Relaxed structures: P63/mcm Y5Si3(0001) on P63/mmc Ru(0001)

1 cell of Y5Si3(0001) on 9 of Ru(0001), with [2-1-10] along [11-20]; the film is strained by −4.0% and −4.0% in the plane and +2.4% along its normal. The learned potential PET-MAD placed the film on the substrate, for up to three pairs of terminations. DFT then relaxed up to 6 Å on each side of the interface, with the rest of the substrate held and the rest of the film rigid, and the same atoms of each slab alone.

The interface (54 Ru, 12 Si and 20 Y atoms), relaxed in r2SCAN+rVV10:
86
Lattice="8.0975 0 0 -4.0488 7.0126 0 0 0 38.4" pbc="T T F"
Ru 0.001 1.557 7.241
Ru 2.7 1.557 7.241
Ru 5.399 1.557 7.241
Ru -1.349 3.895 7.241
Ru 1.35 3.895 7.241
Ru 4.05 3.895 7.241
Ru -2.698 6.232 7.241
Ru 0.001 6.232 7.241
Ru 2.7 6.232 7.241
Ru 1.35 0.779 9.293
Ru 4.049 0.779 9.293
Ru 6.748 0.779 9.293
Ru 0 3.117 9.293
Ru 2.699 3.117 9.293
Ru 5.399 3.117 9.293
Ru -1.349 5.455 9.293
Ru 1.35 5.455 9.293
Ru 4.049 5.455 9.293
Ru -0.001 1.557 11.445
Ru 2.699 1.557 11.445
Ru 5.398 1.557 11.445
Ru -1.35 3.895 11.445
Ru 1.349 3.895 11.445
Ru 4.048 3.895 11.445
Ru -2.7 6.232 11.445
Ru -0.001 6.232 11.445
Ru 2.699 6.232 11.445
Ru 1.382 0.748 13.6
Ru 4.088 0.766 13.604
Ru 6.778 0.755 13.601
Ru 0.027 3.088 13.601
Ru 2.722 3.096 13.598
Ru 5.426 3.097 13.593
Ru -1.312 5.434 13.603
Ru 1.382 5.434 13.594
Ru 4.081 5.435 13.602
Ru 0.022 1.518 15.71
Ru 2.711 1.547 15.684
Ru 5.428 1.562 15.719
Ru -1.334 3.879 15.709
Ru 1.343 3.886 15.712
Ru 4.036 3.889 15.708
Ru -2.671 6.199 15.716
Ru 0.035 6.239 15.711
Ru 2.716 6.218 15.688
Ru 1.441 0.716 17.779
Ru 6.777 0.732 17.829
Ru 4.064 0.842 17.771
Ru -0.035 3.035 17.789
Ru 2.647 3.076 17.778
Ru 5.37 3.197 17.786
Ru -1.222 5.414 17.802
Ru 1.387 5.464 17.823
Ru 4.026 5.451 17.827
Si 0.189 1.201 19.702
Si 3.588 3.953 19.738
Si 0.26 6.597 19.72
Y 5.766 2.17 20.248
Y -2.385 5.625 20.237
Y 0.606 3.955 20.279
Y 2.678 1.581 21.206
Y 2.705 6.262 21.269
Si 5.118 1.12 23.052
Si 1.887 3.918 23.06
Si -2.97 6.737 23.06
Y -0.374 2.21 23.204
Y 4.769 3.916 23.18
Y -0.369 5.638 23.199
Y 2.692 1.582 24.723
Y 2.693 6.258 24.725
Y 5.765 2.232 26.29
Y 0.595 3.92 26.302
Y -2.33 5.606 26.298
Si 0.26 1.126 26.387
Si 3.512 3.921 26.392
Si 0.259 6.715 26.384
Y 2.698 1.577 28.008
Y 2.691 6.262 28.008
Y -0.383 2.229 29.462
Y 4.787 3.919 29.469
Y -0.383 5.613 29.473
Si 5.087 1.059 29.735
Si 1.942 3.92 29.715
Si -3.01 6.779 29.725
Y 2.68 1.586 31.284
Y 2.693 6.257 31.283

The strained slab of P63/mcm Y5Si3(0001) alone (12 Si and 20 Y atoms), relaxed in r2SCAN+rVV10:
32
Lattice="8.0975 0 0 -4.0488 7.0126 0 0 0 25.6" pbc="T T F"
Y 5.661 2.005 7.046
Y 0.795 3.883 7.006
Y -2.426 5.742 7.007
Si 0.187 1.198 7.188
Si 3.65 3.874 7.186
Si 0.187 6.55 7.288
Y 2.666 1.562 8.579
Y 2.725 6.202 8.58
Y -0.38 2.18 10.216
Y 4.784 3.873 10.214
Y -0.371 5.582 10.227
Si 5.124 1.074 10.264
Si 1.883 3.89 10.309
Si -2.963 6.688 10.308
Y 2.698 1.549 11.923
Y 2.699 6.224 11.925
Y 5.771 2.198 13.49
Y 0.601 3.886 13.502
Y -2.325 5.573 13.498
Si 0.266 1.092 13.587
Si 3.518 3.887 13.592
Si 0.264 6.682 13.584
Y 2.703 1.543 15.208
Y 2.697 6.228 15.208
Y -0.378 2.195 16.661
Y 4.793 3.885 16.669
Y -0.377 5.579 16.673
Si 5.093 1.025 16.935
Si 1.948 3.886 16.915
Si -3.004 6.745 16.925
Y 2.686 1.553 18.483
Y 2.699 6.223 18.483

The interface (54 Ru, 12 Si and 20 Y atoms), relaxed in r2SCAN+rVV10:
86
Lattice="8.0975 0 0 -4.0488 7.0126 0 0 0 38.4" pbc="T T F"
Ru 0.001 1.557 7.039
Ru 2.7 1.557 7.039
Ru 5.399 1.557 7.039
Ru -1.349 3.895 7.039
Ru 1.35 3.895 7.039
Ru 4.05 3.895 7.039
Ru -2.698 6.232 7.039
Ru 0.001 6.232 7.039
Ru 2.7 6.232 7.039
Ru 1.35 0.779 9.091
Ru 4.049 0.779 9.091
Ru 6.748 0.779 9.091
Ru 0 3.117 9.091
Ru 2.699 3.117 9.091
Ru 5.399 3.117 9.091
Ru -1.349 5.455 9.091
Ru 1.35 5.455 9.091
Ru 4.049 5.455 9.091
Ru -0.001 1.557 11.242
Ru 2.699 1.557 11.242
Ru 5.398 1.557 11.242
Ru -1.35 3.895 11.242
Ru 1.349 3.895 11.242
Ru 4.048 3.895 11.242
Ru -2.7 6.232 11.242
Ru -0.001 6.232 11.242
Ru 2.699 6.232 11.242
Ru 1.375 0.771 13.403
Ru 4.072 0.772 13.406
Ru 6.771 0.776 13.409
Ru 0.025 3.1 13.399
Ru 2.719 3.098 13.401
Ru 5.42 3.101 13.399
Ru -1.325 5.446 13.4
Ru 1.369 5.44 13.398
Ru 4.076 5.444 13.396
Ru 0.011 1.565 15.531
Ru 2.711 1.564 15.533
Ru 5.404 1.553 15.548
Ru -1.334 3.877 15.474
Ru 1.357 3.877 15.51
Ru 4.038 3.883 15.489
Ru -2.694 6.239 15.512
Ru 2.704 6.239 15.471
Ru 0.014 6.251 15.502
Ru 5.377 3.2 17.527
Ru -1.255 5.427 17.536
Ru 1.369 5.444 17.548
Ru 4.005 5.429 17.544
Ru 6.797 0.739 17.619
Ru 1.357 0.781 17.611
Ru -0.002 3.127 17.637
Ru 2.689 3.13 17.641
Ru 4.049 0.745 17.651
Y -2.563 5.805 19.849
Y 5.687 2.039 19.896
Y 0.972 2.107 20.294
Y 0.872 5.724 20.337
Si 3.457 1.135 21.472
Si 3.423 6.691 21.573
Si -1.247 3.939 21.785
Y 3.693 3.916 22.193
Y 5.928 1.364 23.203
Y -2.151 6.521 23.197
Y -0.023 3.945 24.538
Si 5.169 3.953 24.88
Si 0.279 1.159 25.091
Y 2.901 5.663 25.131
Si 0.275 6.739 25.106
Y 2.897 2.238 25.172
Y 5.965 1.615 26.654
Y -2.131 6.29 26.657
Si 3.529 1.165 28.27
Y 0.935 2.252 28.256
Si -1.301 3.954 28.272
Y 3.882 3.953 28.258
Y 0.937 5.655 28.254
Si 3.528 6.74 28.273
Y 5.966 1.613 29.947
Y -2.13 6.291 29.945
Si 0.369 1.269 31.283
Si 5.016 3.953 31.285
Si 0.366 6.635 31.289
Y 2.982 2.111 31.441
Y -0.209 3.952 31.436
Y 2.981 5.796 31.435

The strained slab of P63/mcm Y5Si3(0001) alone (12 Si and 20 Y atoms), relaxed in r2SCAN+rVV10:
32
Lattice="8.0975 0 0 -4.0488 7.0126 0 0 0 25.6" pbc="T T F"
Y 5.944 1.636 7.072
Y -2.061 6.306 7.072
Si 3.575 6.804 8.529
Si 3.584 1.144 8.613
Si -1.338 3.982 8.56
Y 0.941 2.245 8.982
Y 3.918 3.973 8.953
Y 0.948 5.685 8.969
Y 6.013 1.651 10.347
Y -2.118 6.312 10.349
Si 0.336 1.188 12.014
Si 5.175 3.972 11.999
Si 0.327 6.773 11.985
Y 2.924 2.282 12.099
Y -0.009 3.977 12.117
Y 2.928 5.68 12.125
Y 5.99 1.632 13.688
Y -2.106 6.308 13.69
Si 3.554 1.183 15.304
Y 0.96 2.27 15.289
Si -1.276 3.971 15.306
Y 3.907 3.971 15.292
Y 0.962 5.673 15.288
Si 3.553 6.758 15.307
Y 5.991 1.631 16.98
Y -2.105 6.308 16.979
Si 0.394 1.286 18.317
Si 5.041 3.971 18.319
Si 0.391 6.652 18.323
Y 3.007 2.129 18.474
Y -0.184 3.969 18.47
Y 3.006 5.814 18.469

The interface (54 Ru, 12 Si and 20 Y atoms), relaxed in r2SCAN+rVV10:
86
Lattice="8.0975 0 0 -4.0488 7.0126 0 0 0 40.32" pbc="T T F"
Ru 0.001 1.557 7.441
Ru 2.7 1.557 7.441
Ru 5.399 1.557 7.441
Ru -1.349 3.895 7.441
Ru 1.35 3.895 7.441
Ru 4.05 3.895 7.441
Ru -2.698 6.232 7.441
Ru 0.001 6.232 7.441
Ru 2.7 6.232 7.441
Ru 1.35 0.779 9.493
Ru 4.049 0.779 9.493
Ru 6.748 0.779 9.493
Ru 0 3.117 9.493
Ru 2.699 3.117 9.493
Ru 5.399 3.117 9.493
Ru -1.349 5.455 9.493
Ru 1.35 5.455 9.493
Ru 4.049 5.455 9.493
Ru -0.001 1.557 11.645
Ru 2.699 1.557 11.645
Ru 5.398 1.557 11.645
Ru -1.35 3.895 11.645
Ru 1.349 3.895 11.645
Ru 4.048 3.895 11.645
Ru -2.7 6.232 11.645
Ru -0.001 6.232 11.645
Ru 2.699 6.232 11.645
Ru 1.378 0.766 13.796
Ru 4.069 0.762 13.804
Ru 6.774 0.762 13.791
Ru 0.027 3.106 13.799
Ru 2.721 3.1 13.811
Ru 5.431 3.099 13.795
Ru -1.324 5.44 13.814
Ru 1.366 5.436 13.812
Ru 4.076 5.44 13.803
Ru 0.026 1.541 15.899
Ru 2.703 1.535 15.918
Ru 5.4 1.542 15.88
Ru -1.341 3.895 15.925
Ru 1.352 3.888 15.935
Ru 4.074 3.905 15.892
Ru -2.7 6.236 15.935
Ru 0.001 6.236 15.92
Ru 2.719 6.214 15.903
Ru 6.764 0.78 17.92
Ru 1.315 0.785 18.012
Ru -0.054 3.051 17.96
Ru 2.799 3.056 17.951
Ru 5.397 3.086 17.979
Ru 4.073 5.435 18.01
Ru 1.387 5.488 17.997
Ru 4.071 0.795 18.099
Ru -1.366 5.439 18.054
Si -0.027 6.229 19.984
Y 1.47 3.765 20.116
Y 6.905 0.114 20.486
Y -2.113 4.034 20.565
Y 3.239 1.581 21.623
Si 3.498 4.493 21.957
Si 0.254 2.156 22.144
Y 0.794 4.98 23.046
Y -3.244 6.547 23.257
Si 1.507 2.166 24.411
Y 6.734 2.138 24.546
Y 3.814 3.831 24.941
Si -1.597 4.941 24.985
Y 3.789 0.457 25.143
Si 2.405 6.373 25.085
Y 0.812 4.466 26.555
Y -3.236 6.806 26.558
Y 5.839 0.442 28.127
Y 2.912 2.125 28.132
Y 5.834 3.821 28.139
Si -0.012 2.157 28.206
Si 3.229 4.909 28.199
Si -0.779 6.338 28.209
Y -3.241 6.805 29.726
Y 0.819 4.466 29.917
Y 3.918 0.374 31.262
Y -1.24 2.188 31.269
Y 3.816 3.823 31.267
Si 1.627 2.015 31.448
Si -1.712 4.987 31.436
Si 2.53 6.392 31.457
Y -3.233 6.801 32.961

The strained slab of P63/mcm Y5Si3(0001) alone (12 Si and 20 Y atoms), relaxed in r2SCAN+rVV10:
32
Lattice="8.0975 0 0 -4.0488 7.0126 0 0 0 25.92" pbc="T T F"
Y 0.878 4.373 6.498
Si -0.688 6.244 7.927
Si 0.016 2.183 8.066
Si 3.178 4.805 8.059
Y 5.946 0.38 8.211
Y 5.843 3.855 8.187
Y 2.874 1.996 8.264
Y -3.205 6.741 9.576
Y 0.806 4.461 9.743
Si 1.645 2.079 11.272
Y 6.834 2.096 11.33
Y 3.898 3.783 11.334
Si -1.625 4.89 11.316
Si 2.47 6.314 11.292
Y 3.895 0.385 11.399
Y 0.83 4.428 12.961
Y -3.218 6.767 12.964
Y 5.857 0.403 14.532
Y 2.93 2.086 14.538
Y 5.852 3.782 14.544
Si 0.006 2.118 14.611
Si 3.247 4.87 14.604
Si -0.761 6.299 14.614
Y -3.223 6.766 16.132
Y 0.837 4.427 16.323
Y 3.937 0.335 17.667
Y -1.222 2.15 17.674
Y 3.834 3.784 17.673
Si -1.694 4.948 17.841
Si 1.645 1.976 17.854
Si 2.548 6.353 17.863
Y -3.215 6.762 19.367
